Relaxed surfaces of SiMn2Be6 (P-3m1)

Miller indices refer to the conventional cell with roughly a = 4.2 Å, c = 10.3 Å. A slab's termination, or an adsorbate's site, needn't be the most stable one. Unless it was free, the lattice is the bulk crystal's, which may come from another functional.

A (0001) slab with Be3Mn2Si beyond the crystal's formula (Be21Mn8Si4), relaxed in r2SCAN:
33
Lattice="4.2266 0 0 -2.1133 3.6603 0 0 0 32.0748" pbc="T T F"
Si 0 0 7.027
Be 0 2.44 7.212
Mn 2.113 1.22 7.71
Be 0 1.226 9.088
Be -1.052 3.047 9.088
Be 1.052 3.047 9.088
Mn 2.113 1.22 10.433
Be 0 0 10.852
Mn 0 2.44 11.325
Be 1.061 0.613 12.614
Be 3.165 0.613 12.614
Be 2.113 2.435 12.614
Mn 0 2.44 13.984
Be 2.113 1.22 14.309
Si 0 0 14.606
Be 2.113 0 16.038
Be -1.057 1.83 16.038
Be 1.057 1.83 16.038
Si 0 0 17.47
Be 0 2.44 17.766
Mn 2.113 1.22 18.092
Be 0 1.225 19.462
Be -1.052 3.048 19.462
Be 1.052 3.048 19.462
Mn 2.113 1.22 20.75
Be 0 0 21.223
Mn 0 2.44 21.643
Be 1.061 0.613 22.987
Be 3.165 0.613 22.987
Be 2.113 2.435 22.987
Mn 0 2.44 24.365
Be 2.113 1.22 24.863
Si 0 0 25.047

A (0001) slab with Be2Si beyond the crystal's formula (Be44Mn14Si8), relaxed in r2SCAN:
66
Lattice="4.2266 0 0 0 7.3207 0 0 0 32.0748" pbc="T T F"
Si 2.113 3.619 7.048
Si 0 0.023 7.056
Be 0 2.401 7.218
Be 2.113 6.133 7.231
Mn 0 4.887 7.713
Be 2.113 1.227 8.058
Be 0 1.226 9.118
Be 1.043 3.047 9.092
Be 3.183 3.047 9.092
Be 2.113 4.881 9.073
Be 1.051 6.709 9.089
Be 3.175 6.709 9.089
Mn 2.113 1.221 10.433
Mn 0 4.877 10.442
Be 0 0.001 10.858
Be 2.113 3.657 10.854
Mn 0 2.443 11.334
Mn 2.113 6.096 11.328
Be 1.062 0.613 12.612
Be 3.164 0.613 12.612
Be 2.113 2.432 12.61
Be 1.051 4.273 12.616
Be 3.176 4.273 12.616
Be 0 6.095 12.617
Mn 0 2.44 13.976
Mn 2.113 6.1 13.976
Be 2.113 1.22 14.31
Be 0 4.88 14.312
Si 0 0.001 14.607
Si 2.113 3.659 14.609
Be 2.113 0 16.038
Be 1.057 1.83 16.037
Be 3.17 1.83 16.037
Be 0 3.66 16.038
Be 1.057 5.491 16.038
Be 3.17 5.491 16.038
Si 2.113 3.662 17.467
Si 0 7.32 17.469
Be 0 2.441 17.764
Be 2.113 6.1 17.766
Mn 2.113 1.221 18.1
Mn 0 4.88 18.099
Be 0 1.226 19.458
Be 1.051 3.048 19.459
Be 3.176 3.048 19.459
Be 2.113 4.888 19.466
Be 1.062 6.707 19.464
Be 3.164 6.707 19.464
Mn 2.113 1.225 20.748
Mn 0 4.878 20.742
Be 2.113 3.663 21.222
Be 0 7.319 21.218
Mn 0 2.444 21.634
Mn 2.113 6.099 21.642
Be 1.051 0.611 22.987
Be 3.175 0.611 22.987
Be 2.113 2.439 23.003
Be 1.043 4.273 22.984
Be 3.183 4.273 22.984
Be 0 6.095 22.957
Be 2.113 6.093 24.017
Mn 0 2.434 24.363
Be 2.113 1.187 24.845
Be 0 4.919 24.858
Si 2.113 3.701 25.028
Si 0 7.297 25.02

A (0001) slab with Be4Mn4Si4 beyond the crystal's formula (Be40Mn16Si10), relaxed in r2SCAN:
66
Lattice="4.2266 0 0 0 7.3207 0 0 0 32.0748" pbc="T T F"
Si 0 2.453 7.136
Si 2.113 3.745 7.129
Si 0 7.215 7.081
Be 2.113 6.1 7.237
Mn 2.113 1.224 7.712
Mn 0 4.868 7.818
Be 0 1.214 9.097
Be 1.055 3.046 9.12
Be 3.171 3.046 9.12
Be 2.113 4.894 9.118
Be 1.062 6.706 9.101
Be 3.165 6.706 9.101
Mn 2.113 1.223 10.429
Mn 0 4.874 10.409
Be 2.113 3.661 10.873
Be 0 7.318 10.861
Mn 0 2.439 11.333
Mn 2.113 6.1 11.322
Be 1.062 0.612 12.612
Be 3.165 0.612 12.612
Be 2.113 2.435 12.617
Be 1.05 4.275 12.611
Be 3.177 4.275 12.611
Be 0 6.091 12.606
Mn 0 2.44 13.979
Mn 2.113 6.1 13.979
Be 2.113 1.219 14.311
Be 0 4.882 14.309
Si 2.113 3.662 14.607
Si 0 7.319 14.604
Be 2.113 0 16.039
Be 1.057 1.83 16.039
Be 3.17 1.83 16.039
Be 0 3.66 16.039
Be 1.057 5.49 16.038
Be 3.17 5.49 16.038
Si 0 0.001 17.473
Si 2.113 3.658 17.47
Be 0 2.438 17.768
Be 2.113 6.101 17.767
Mn 2.113 1.22 18.098
Mn 0 4.88 18.098
Be 0 1.229 19.472
Be 1.05 3.045 19.467
Be 3.177 3.045 19.467
Be 2.113 4.885 19.46
Be 1.062 6.708 19.465
Be 3.165 6.708 19.465
Mn 0 4.881 20.744
Mn 2.113 1.22 20.755
Be 0 0.002 21.216
Be 2.113 3.659 21.204
Mn 2.113 6.097 21.648
Mn 0 2.446 21.668
Be 1.062 0.614 22.976
Be 3.165 0.614 22.976
Be 2.113 2.426 22.96
Be 1.055 4.274 22.957
Be 3.171 4.274 22.957
Be 0 6.106 22.981
Mn 0 2.452 24.259
Mn 2.113 6.096 24.365
Be 2.113 1.22 24.84
Si 2.113 3.575 24.948
Si 0 4.867 24.941
Si 0 0.106 24.996

A (0001) slab with Be5Si beyond the crystal's formula (Be23Mn6Si4), relaxed in r2SCAN:
33
Lattice="4.2266 0 0 -2.1133 3.6603 0 0 0 32.0748" pbc="T T F"
Si 0 0 7.057
Be 0 2.44 7.227
Be 2.113 1.22 8.091
Be 0 1.222 9.099
Be -1.055 3.049 9.099
Be 1.055 3.049 9.099
Mn 2.113 1.22 10.429
Be 0 0 10.856
Mn 0 2.44 11.342
Be 1.063 0.614 12.61
Be 3.163 0.614 12.61
Be 2.113 2.433 12.61
Mn 0 2.44 13.974
Be 2.113 1.22 14.311
Si 0 0 14.606
Be 2.113 0 16.038
Be -1.057 1.83 16.038
Be 1.057 1.83 16.038
Si 0 0 17.47
Be 0 2.44 17.765
Mn 2.113 1.22 18.101
Be 0 1.228 19.466
Be -1.05 3.046 19.466
Be 1.05 3.046 19.466
Mn 2.113 1.22 20.733
Be 0 0 21.22
Mn 0 2.44 21.647
Be 1.058 0.611 22.976
Be 3.168 0.611 22.976
Be 2.113 2.438 22.976
Be 0 2.44 23.984
Be 2.113 1.22 24.848
Si 0 0 25.018

A (0001) slab with BeSi2 beyond the crystal's formula (Be13Mn4Si4), relaxed in r2SCAN:
21
Lattice="4.2266 0 0 -2.1133 3.6603 0 0 0 25.5231" pbc="T T F"
Si 2.113 1.22 7.25
Be 0 0 7.456
Mn 0 2.44 8.031
Be 1.056 0.609 9.312
Be 3.171 0.609 9.312
Be 2.113 2.441 9.312
Mn 0 2.44 10.694
Be 2.113 1.22 11.027
Si 0 0 11.34
Be 2.113 0 12.761
Be -1.057 1.83 12.761
Be 1.057 1.83 12.761
Si 0 0 14.182
Be 0 2.44 14.496
Mn 2.113 1.22 14.829
Be 0 1.219 16.21
Be -1.058 3.051 16.21
Be 1.058 3.051 16.21
Mn 2.113 1.22 17.492
Be 0 0 18.066
Si 0 2.44 18.273
